Relaxed surfaces of Si2Zr2SeTe (P4mm)

Miller indices refer to the conventional cell with roughly a = 3.6 Å, c = 9.2 Å. A slab's termination, or an adsorbate's site, needn't be the most stable one. Unless it was free, the lattice is the bulk crystal's, which may come from another functional.

A (001) slab (2 Se, 4 Si, 2 Te and 4 Zr atoms), relaxed in r2SCAN+rVV10 with the first 4 atoms held:
12
Lattice="3.6304 0 0 0 3.6304 0 0 0 31.0148" pbc="T T F"
Zr 0 0 13.178
Se 1.815 1.815 14.203
Te 0 0 16.812
Zr 1.815 1.815 18.202
Te 0 0 7.461
Zr 1.815 1.815 8.881
Si 1.815 0 11.014
Si 0 1.815 11.014
Si 1.815 0 20.328
Si 0 1.815 20.328
Zr 0 0 22.48
Se 1.815 1.815 23.576

A (111) slab (5 Se, 10 Si, 5 Te and 10 Zr atoms), relaxed in r2SCAN+rVV10 with the first 9 atoms held:
30
Lattice="5.1342 0 0 2.5671 9.6594 0 0 0 26.2344" pbc="T T F"
Zr 5.134 6.248 11.31
Zr 5.134 0.722 12.45
Se 2.567 1.71 12.722
Si 3.851 7.956 13.112
Si 6.418 7.956 13.112
Te 5.134 4.225 13.415
Zr 2.567 5.565 13.785
Zr 2.567 0.04 14.924
Se 5.134 1.028 15.197
Se 2.567 2.784 7.516
Zr 5.134 2.082 7.844
Te 5.134 5.731 8.191
Si 3.858 9.332 8.26
Si 6.411 9.332 8.26
Zr 2.567 6.95 8.834
Zr 2.567 1.432 10.038
Se 5.134 2.492 10.362
Si 3.838 8.645 10.632
Si 6.43 8.645 10.632
Te 2.567 4.928 10.888
Si 3.84 7.263 15.575
Si 6.429 7.263 15.575
Te 2.567 3.464 15.911
Zr 5.134 4.875 16.276
Zr 2.567 9.047 17.289
Se 2.567 0.277 17.682
Si 3.873 6.674 17.978
Si 6.395 6.674 17.978
Zr 2.567 4.361 18.543
Te 5.134 3.273 19.025

A (113) slab (6 Se, 12 Si, 6 Te and 12 Zr atoms), relaxed in r2SCAN+rVV10 with the first 14 atoms held:
36
Lattice="5.1342 0 0 2.5671 12.0841 0 0 0 27.1846" pbc="T T F"
Te 5.134 1.196 11.456
Se 2.567 9.633 11.772
Zr 2.567 2.267 12.342
Si 1.284 4.724 12.708
Si 3.851 4.724 12.708
Zr 2.567 7.208 13.097
Te 5.134 11.644 13.435
Se 5.134 7.997 13.75
Zr 5.134 0.631 14.321
Si 1.284 3.088 14.687
Si 3.851 3.088 14.687
Zr 5.134 5.572 15.075
Te 2.567 10.008 15.413
Se 2.567 6.361 15.728
Te 5.134 4.738 7.38
Zr 2.567 5.546 8.395
Si 3.852 7.94 8.802
Si 6.416 7.94 8.802
Zr 2.567 10.283 9.314
Se 5.134 11.064 9.35
Te 2.567 2.828 9.434
Zr 5.134 3.911 10.294
Si 3.837 6.361 10.724
Si 6.431 6.361 10.724
Zr 5.134 8.835 11.137
Zr 5.134 11.113 16.349
Si 1.269 1.486 16.654
Si 3.865 1.486 16.654
Zr 2.567 3.975 17.043
Se 5.134 4.839 17.706
Zr 2.567 9.746 18.191
Te 5.134 8.613 18.279
Si 1.29 0.005 18.633
Si 3.844 0.005 18.633
Zr 5.134 2.443 18.92
Se 2.567 3.202 19.633

A (101) slab (10 Se, 20 Si, 10 Te and 20 Zr atoms), relaxed in r2SCAN+rVV10 with the first 30 atoms held:
60
Lattice="7.2609 0 0 0 9.9947 0 0 0 31.9123" pbc="T T F"
Zr 0 9.374 12.202
Zr 3.63 9.374 12.202
Zr 1.815 4.719 12.335
Zr 5.446 4.719 12.335
Si 0 6.7 13.107
Si 3.63 6.7 13.107
Te 0 2.765 13.522
Te 3.63 2.765 13.522
Se 1.815 9.669 14.265
Se 5.446 9.669 14.265
Si 1.815 6.041 14.799
Si 5.446 6.041 14.799
Zr 0 8.055 15.584
Zr 3.63 8.055 15.584
Zr 1.815 3.401 15.718
Zr 5.446 3.401 15.718
Si 0 5.382 16.49
Si 3.63 5.382 16.49
Te 0 1.446 16.904
Te 3.63 1.446 16.904
Se 1.815 8.35 17.647
Se 5.446 8.35 17.647
Si 1.815 4.722 18.181
Si 5.446 4.722 18.181
Zr 0 6.736 18.966
Zr 3.63 6.736 18.966
Zr 1.815 2.082 19.1
Zr 5.446 2.082 19.1
Si 0 4.063 19.872
Si 3.63 4.063 19.872
Se 1.815 1.93 7.348
Si 5.446 8.684 8.11
Si 1.815 8.587 8.191
Zr 0.132 0.661 8.927
Zr 3.498 0.661 8.927
Zr 1.815 6.114 9.067
Zr 5.446 6.177 9.058
Si 3.634 8.066 9.738
Si 7.257 8.066 9.738
Te 3.651 4.087 9.963
Te 7.24 4.087 9.963
Se 5.446 1.037 10.839
Se 1.815 1.028 10.958
Si 1.815 7.354 11.465
Si 5.446 7.365 11.464
Te 0.004 0.147 20.373
Te 3.626 0.147 20.373
Se 5.446 7.099 20.988
Se 1.815 7.045 21.089
Si 5.446 3.399 21.542
Si 1.815 3.429 21.661
Zr 3.742 5.471 22.309
Zr 7.15 5.471 22.309
Zr 1.815 0.749 22.59
Zr 5.446 0.711 22.596
Si 3.671 2.808 23.122
Si 7.221 2.808 23.122
Te 0.003 8.894 23.984
Te 3.627 8.894 23.984
Se 5.446 5.564 24.292

A (112) slab (5 Se, 10 Si, 5 Te and 10 Zr atoms), relaxed in r2SCAN+rVV10 with the first 8 atoms held:
30
Lattice="5.1342 0 0 0 10.6337 0 0 0 24.9804" pbc="T T F"
Se 2.567 0.314 10.736
Te 0 2.599 11.996
Zr 2.567 8.811 12.49
Si 1.284 6.298 12.57
Si 3.851 6.298 12.57
Zr 2.567 3.816 12.667
Se 0 9.708 12.984
Te 2.567 1.359 14.244
Te 0 5.318 7.314
Se 0 1.27 8.092
Si 1.273 8.721 8.141
Si 3.861 8.721 8.141
Zr 2.567 0.487 8.205
Zr 2.567 6.294 8.176
Te 2.567 3.817 9.676
Si 1.299 7.53 10.311
Si 3.835 7.53 10.311
Zr 0 10.036 10.261
Zr 0 5.044 10.35
Zr 0 7.611 14.732
Si 1.298 5.086 14.793
Si 3.836 5.086 14.793
Zr 0 2.615 14.949
Se 2.567 8.552 15.242
Zr 2.567 6.423 16.857
Zr 2.567 1.611 17.018
Si 1.265 3.984 17.002
Si 3.869 3.984 17.002
Te 0 0.503 17.305
Se 0 7.249 17.438

A (321) slab (11 Se, 22 Si, 11 Te and 22 Zr atoms), relaxed in r2SCAN+rVV10 with the first 27 atoms held:
66
Lattice="10.6337 0 0 4.4363 11.5297 0 0 0 26.6702" pbc="T T F"
Si 0.618 0.332 11.162
Te 12.471 5.56 11.284
Se 5.362 4.597 11.504
Si 6.293 9.67 11.662
Zr 1.86 2.714 11.934
Zr 7.499 2.888 11.895
Si 7.533 7.478 12.163
Te 4.317 1.177 12.285
Se 7.841 0.214 12.505
Si 8.772 5.287 12.663
Zr 8.775 9.861 12.935
Zr 14.414 10.034 12.896
Si 10.012 3.095 13.164
Te 11.232 8.323 13.286
Se 4.123 7.36 13.506
Si 0.618 0.904 13.664
Zr 11.254 5.478 13.936
Zr 6.259 5.651 13.897
Si 6.293 10.242 14.165
Te 3.077 3.94 14.287
Se 6.602 2.977 14.507
Si 7.533 8.05 14.665
Zr 3.099 1.094 14.937
Zr 8.738 1.268 14.898
Si 8.772 5.858 15.166
Te 9.992 11.087 15.288
Se 13.517 10.123 15.509
Se 12.551 10.553 7.437
Te 10.752 6.726 7.797
Zr 8.674 8.553 8.122
Zr 3.773 8.969 8.173
Se 4.348 6.334 8.307
Si 5.128 11.233 8.779
Te 2.956 2.7 8.956
Zr 11.253 4.297 9.118
Zr 6.225 4.57 9.123
Si 6.296 9.133 9.209
Se 6.824 2.001 9.307
Si 7.516 6.868 9.691
Zr 8.746 0.121 9.892
Zr 7.499 11.519 9.982
Te 10.004 10.006 10.085
Si 8.776 4.713 10.209
Se 13.435 8.93 10.555
Si 9.993 2.509 10.674
Zr 10.012 7.118 10.895
Zr 5.022 7.27 10.94
Si 10.011 3.693 15.618
Zr 5.029 8.35 15.849
Si 0.594 1.516 16.14
Zr 10.044 8.228 16.063
Se 5.417 5.709 16.513
Te 12.508 6.721 16.483
Si 6.228 10.879 16.489
Zr 1.856 3.875 16.846
Zr 7.528 4.023 16.781
Si 7.503 8.46 17.127
Se 7.864 1.389 17.565
Si 8.651 6.326 17.558
Zr 14.455 11.149 17.716
Te 3.947 2.179 17.807
Zr 8.634 10.855 17.863
Si 10.162 4.516 17.978
Si 10.075 2.22 18.391
Si 6.029 9.668 18.484
Te 10.889 9.458 18.68

A (110) slab (5 Se, 10 Si, 5 Te and 10 Zr atoms), relaxed in r2SCAN+rVV10:
30
Lattice="5.1342 0 0 0 9.3121 0 0 0 27.8355" pbc="T T F"
Si 4.095 0.307 7.788
Te 2.606 6.248 8.244
Se 5.044 2.764 8.532
Zr 0.045 7.338 8.827
Zr 2.463 2.082 8.982
Si 1.262 9.298 10.183
Si 3.82 9.294 10.161
Te 0.001 5.737 11.229
Zr 2.573 7.133 11.307
Zr 5.087 2.137 11.397
Se 2.528 3.206 11.359
Si 1.275 9.253 12.655
Si 3.838 9.254 12.686
Zr 2.561 2.125 13.918
Se 5.121 3.196 13.918
Te 2.568 5.748 13.918
Zr 5.132 7.107 13.918
Si 3.838 9.254 15.15
Si 1.275 9.253 15.181
Zr 5.087 2.137 16.438
Se 2.528 3.206 16.476
Zr 2.573 7.133 16.528
Te 0.001 5.737 16.606
Si 1.262 9.298 17.653
Si 3.82 9.294 17.674
Zr 2.463 2.082 18.853
Zr 0.045 7.338 19.008
Se 5.044 2.764 19.304
Te 2.606 6.248 19.591
Si 4.095 0.307 20.047

A (212) slab (7 Se, 14 Si, 7 Te and 14 Zr atoms), relaxed in r2SCAN+rVV10 with the first 18 atoms held:
42
Lattice="8.1179 0 0 1.6236 9.862 0 0 0 25.824" pbc="T T F"
Te 8.118 5.991 10.659
Zr 3.247 0.095 10.995
Si 1.624 2.403 11.05
Si 4.059 2.671 11.816
Zr 2.435 4.945 11.883
Se 7.306 9.256 12.099
Te 4.871 6.525 12.192
Zr 8.118 0.629 12.528
Si 6.494 2.938 12.583
Si 0.812 3.205 13.35
Zr 7.306 5.48 13.416
Se 4.059 9.791 13.632
Te 1.624 7.06 13.725
Zr 4.871 1.164 14.061
Si 3.247 3.472 14.116
Si 5.683 3.74 14.883
Zr 4.059 6.015 14.949
Se 7.306 0.464 15.165
Se 9.021 7.863 7.443
Si 8.237 1.447 8.116
Zr 3.106 8.885 8.254
Se 5.657 8.417 8.807
Si 2.434 1.664 8.876
Zr 0.891 3.87 8.894
Te 3.37 5.339 8.921
Zr 8.106 9.439 9.469
Si 4.844 1.918 9.552
Si 7.3 2.147 10.267
Zr 5.661 4.4 10.382
Se 2.39 8.681 10.683
Te 6.519 7.614 15.262
Zr 1.667 1.694 15.499
Si 8.119 3.977 15.684
Si 2.453 4.223 16.372
Zr 8.913 6.52 16.528
Se 3.972 1.081 16.665
Zr 6.351 2.151 16.99
Si 4.881 4.453 17.08
Te 3.253 7.859 17.267
Si 7.206 4.59 17.871
Zr 5.84 6.954 17.883
Te 7.971 8.57 18.627

A (322) slab (11 Se, 22 Si, 11 Te and 22 Zr atoms), relaxed in r2SCAN+rVV10 with the first 24 atoms held:
66
Lattice="9.9947 0 0 3.9561 12.4776 0 0 0 25.6096" pbc="T T F"
Si 9.338 0.736 10.98
Zr 9.994 10.035 11.022
Te 5.402 0.4 11.221
Se 3.63 3.602 11.161
Zr 3.335 6.337 11.437
Si 9.997 3.168 11.472
Zr 7.357 2.421 12.006
Si 10.656 5.6 11.964
Se 4.949 8.466 12.145
Te 6.721 5.263 12.205
Zr 4.654 11.2 12.421
Si 11.316 8.032 12.456
Si 11.975 10.463 12.948
Zr 8.675 7.284 12.991
Se 2.312 0.851 13.129
Te 8.04 10.127 13.189
Si 8.678 0.417 13.44
Zr 2.016 3.586 13.405
Si 9.338 2.849 13.932
Zr 9.994 12.148 13.975
Se 3.63 5.715 14.114
Te 5.402 2.512 14.173
Si 9.997 5.281 14.424
Zr 3.335 8.449 14.389
Si 12.602 8.882 7.745
Se 3.304 1.745 7.9
Te 9.298 10.833 7.886
Zr 6.071 11.961 7.899
Si 13.478 11.104 8.079
Zr 10.154 8.056 8.175
Si 9.998 1.078 8.603
Zr 3.263 4.244 8.741
Zr 7.392 0.243 9.047
Te 6.889 3.098 8.997
Se 4.732 6.434 8.982
Si 10.625 3.464 9.087
Si 11.278 5.923 9.453
Zr 4.641 9.07 9.602
Si 11.99 8.363 10.033
Zr 8.661 5.115 10.071
Te 8.02 7.97 10.077
Se 6.378 11.164 10.29
Zr 2.027 1.473 10.522
Si 12.65 10.808 10.518
Si 10.668 7.683 14.844
Zr 7.365 4.533 14.998
Se 4.986 10.553 15.084
Te 6.678 7.397 15.235
Zr 0.767 0.838 15.441
Si 11.266 10.151 15.404
Si 8.051 0.096 15.858
Zr 8.704 9.363 15.911
Se 2.285 3.009 16.08
Zr 2.074 5.671 16.231
Si 8.748 2.532 16.299
Te 8.217 12.193 16.461
Zr 6.151 1.785 16.75
Si 9.438 4.915 16.865
Se 3.625 7.827 17.104
Si 10.1 7.287 17.179
Zr 3.347 10.539 17.173
Te 5.86 4.394 17.789
Zr 7.579 6.685 17.781
Si 10.775 9.393 17.892
Se 0.707 0.007 18.077
Te 8.198 9.311 18.841

A (311) slab (10 Se, 20 Si, 10 Te and 20 Zr atoms), relaxed in r2SCAN+rVV10 with the first 22 atoms held:
60
Lattice="9.9947 0 0 3.9561 10.7773 0 0 0 26.2241" pbc="T T F"
Zr 2.016 1.706 11.443
Se 4.949 6.744 11.568
Si 9.338 0.853 11.748
Si 11.316 6.241 11.748
Te 5.402 0.463 11.888
Zr 8.675 5.376 12.058
Zr 4.654 9.298 12.582
Se 3.63 3.559 12.708
Si 9.997 3.057 12.888
Si 11.975 8.445 12.888
Te 8.04 8.055 13.027
Zr 7.357 2.191 13.197
Zr 3.335 6.113 13.722
Se 2.312 0.374 13.847
Si 10.656 5.26 14.027
Si 12.634 10.649 14.027
Te 6.721 4.871 14.166
Zr 9.994 9.784 14.336
Zr 2.016 2.929 14.861
Se 4.949 7.967 14.987
Si 9.338 2.076 15.166
Si 11.316 7.464 15.166
Zr 10.092 7.346 7.805
Se 4.663 5.791 8.026
Te 9.441 10.112 8.085
Zr 2.059 0.49 8.403
Si 13.405 10.443 8.394
Si 11.305 5.092 8.48
Zr 8.859 4.163 8.735
Se 3.474 2.446 9.166
Zr 4.599 8.012 9.311
Te 7.932 6.83 9.435
Si 10.002 1.795 9.459
Si 11.988 7.23 9.545
Zr 7.382 0.902 9.755
Zr 3.378 4.899 10.307
Se 6.366 9.842 10.479
Te 6.734 3.601 10.594
Si 10.68 4.042 10.638
Si 12.633 9.446 10.631
Zr 9.975 8.59 10.893
Te 5.367 1.684 15.31
Zr 8.71 6.565 15.595
Zr 4.61 10.531 15.994
Se 3.856 4.814 16.139
Si 11.949 9.63 16.137
Si 10.086 4.279 16.265
Zr 7.315 3.444 16.628
Te 8.287 9.165 16.833
Zr 3.319 7.373 16.948
Se 2.133 1.574 17.294
Si 8.737 1.358 17.438
Si 10.821 6.361 17.356
Zr 6.121 0.423 17.733
Zr 2.176 4.012 17.996
Te 7.814 5.599 18.413
Si 12.411 9.983 18.424
Si 9.516 3.502 18.507
Se 4.566 9.113 18.593
Te 5.256 2.769 18.986
